Relaxed surfaces of AgCuCdSiTe4 (I-4)

Miller indices refer to the conventional cell with roughly a = 6.3 Å, c = 11.9 Å. A slab's termination, or an adsorbate's site, needn't be the most stable one. Unless it was free, the lattice is the bulk crystal's, which may come from another functional.

A (101) slab (3 Ag, 3 Cd, 3 Cu, 3 Si and 12 Te atoms), relaxed in r2SCAN with the first 10 atoms held:
24
Lattice="6.3088 0 0 -3.1544 6.7543 0 0 0 30.4277" pbc="T T F"
Te -1.353 5.849 12.071
Ag 3.154 3.808 12.779
Te 4.734 1.663 13.683
Cu 0 6.449 14.173
Te 1.353 4.374 14.864
Si 0 2.335 15.568
Te 1.575 0.399 16.076
Cd 3.154 4.975 16.962
Te -1.353 2.903 17.649
Ag 3.154 0.862 18.357
Te -1.049 4.429 7.819
Ag 3.149 5.916 8.281
Cu 3.492 3.145 9.03
Te 4.372 0.666 9.249
Si -0.016 5.291 9.984
Te 1.554 3.358 10.561
Cd -0.051 1.121 11.387
Te 1.587 5.458 19.214
Cu -0.076 3.576 19.823
Te 1.284 1.442 20.348
Si 3.142 6.113 21.152
Te -1.502 4.325 21.796
Cd 3.56 1.834 21.893
Te 1.84 6.63 23.18

A (100) slab (4 Ag, 4 Cd, 4 Cu, 4 Si and 16 Te atoms), relaxed in r2SCAN:
32
Lattice="6.3088 0 0 0 11.945 0 0 0 27.0133" pbc="T T F"
Te 1.086 7.812 7.321
Te 5.046 4.563 7.396
Cd 3.452 6.757 7.938
Si 0.086 6.138 8.892
Cu 3.526 3.699 9.171
Ag 6.196 11.637 10.101
Te 4.366 1.568 10.349
Te 1.524 4.591 10.316
Te 4.898 7.647 10.286
Te 2.069 10.244 10.466
Cu 0.044 9.289 11.743
Ag 3.193 6.185 11.892
Si 3.078 0.05 11.994
Cd 6.191 2.96 12.042
Te 4.813 10.64 13.301
Te 1.31 7.601 13.433
Te 1.845 1.629 13.58
Te 4.65 4.668 13.712
Si 0.076 6.023 15.019
Cd 3.272 8.932 14.972
Ag 6.27 0.213 15.121
Cu 3.11 3.316 15.27
Te 1.086 4.271 16.547
Te 4.566 1.674 16.727
Te 5.097 7.541 16.664
Te 1.63 10.563 16.697
Ag 3.268 5.665 16.912
Cu 5.937 9.671 17.842
Si 3.068 0.165 18.121
Cd 6.011 0.785 19.075
Te 4.417 10.535 19.617
Te 2.069 1.84 19.692

A (101) slab (6 Ag, 6 Cd, 6 Cu, 6 Si and 24 Te atoms), relaxed in r2SCAN with the first 22 atoms held:
48
Lattice="7.4546 0 0 -2.1154 11.4323 0 0 0 31.1357" pbc="T T F"
Te 1.087 4.467 12.071
Te 3.757 10.183 12.071
Ag 4.785 1.247 12.779
Ag 0 6.963 12.779
Te 2.173 0.723 13.683
Te 4.843 6.44 13.683
Cu 1.058 2.987 14.173
Cu 3.727 8.704 14.173
Te 6.06 2.639 14.864
Te 1.275 8.355 14.864
Si 4.785 4.728 15.568
Si 0 10.444 15.568
Te 2.365 4.12 16.076
Te 5.034 9.836 16.076
Cd 5.843 0.753 16.962
Cd 1.058 6.469 16.962
Te 5.873 5.714 17.649
Te 1.087 11.43 17.649
Ag 2.115 2.494 18.357
Ag 4.785 8.21 18.357
Te 6.958 1.97 19.261
Te 2.173 7.686 19.261
Te 2.313 10.538 7.915
Te 0.018 5.132 8.014
Ag 6.687 0.362 8.364
Cu 4.03 1.25 9.122
Te 3.808 7.074 9.114
Te 1.409 1.565 9.242
Cu -1.146 6.988 9.233
Si 0.021 3.629 9.912
Si 2.621 9.123 10.002
Te 5.086 2.938 10.603
Te 0.18 8.63 10.601
Cd 3.66 5.312 11.263
Cd -1.102 11.042 11.273
Cu 5.99 4.294 19.8
Cu 1.098 9.958 19.76
Te 3.458 3.946 20.355
Te -1.406 9.673 20.411
Si 2.077 5.956 21.113
Si 6.865 0.332 21.189
Te 2.27 11.316 21.622
Te -0.22 5.22 21.851
Cd 5.544 7.427 21.902
Cd 2.503 2.042 22.055
Ag 2.555 9.075 22.918
Te 3.249 6.591 23.309
Te 0.299 1.164 23.359

A (110) slab (3 Ag, 3 Cd, 3 Cu, 3 Si and 12 Te atoms), relaxed in r2SCAN with the first 8 atoms held:
24
Lattice="7.4546 0 0 -2.1154 7.1481 0 0 0 25.8692" pbc="T T F"
Te 2.612 1.033 11.661
Ag 0 0 11.818
Si 2.67 3.574 11.818
Te 5.09 4.351 11.975
Te 1.394 4.331 13.888
Cd 3.727 0 14.048
Cu -1.058 3.574 14.048
Te 6.367 1.008 14.208
Te 5.398 4.553 7.081
Te 2.563 0.612 7.222
Si -1.742 6.872 7.866
Ag 3.129 3.198 7.993
Te 6.168 0.723 9.397
Cu 3.648 0.044 9.521
Cd 6.388 3.566 9.608
Te 1.566 4.591 9.752
Te 5.208 4.581 16.078
Si -2.082 7.112 16.277
Te 2.419 0.877 16.386
Ag 2.459 3.844 16.575
Cu 1.844 6.612 17.793
Cd -0.496 3.41 17.974
Te 6.218 0.66 18.308
Te 1.678 4.52 19.112

A (001) slab (3 Ag, 3 Cd, 3 Cu, 3 Si and 12 Te atoms), relaxed in r2SCAN with the first 14 atoms held:
24
Lattice="6.3088 0 0 0 6.3088 0 0 0 32.3174" pbc="T T F"
Te 4.729 1.801 11.661
Te 1.579 4.508 11.661
Cd 3.154 0 13.172
Cu 0 3.154 13.172
Te 1.353 1.575 14.684
Te 4.956 4.734 14.684
Si 0 0 16.159
Ag 3.154 3.154 16.159
Te 4.734 1.353 17.633
Te 1.575 4.956 17.633
Cu 3.154 0 19.145
Cd 0 3.154 19.145
Te 1.801 1.579 20.657
Te 4.508 4.729 20.657
Te 2.037 1.466 8.603
Te 4.272 4.843 8.603
Cd 0 3.154 8.98
Ag 0 0 10.096
Si 3.154 3.154 10.186
Si 3.154 3.154 22.158
Ag 0 0 22.295
Cu 0 3.154 23.63
Te 4.447 1.622 23.679
Te 1.862 4.687 23.679
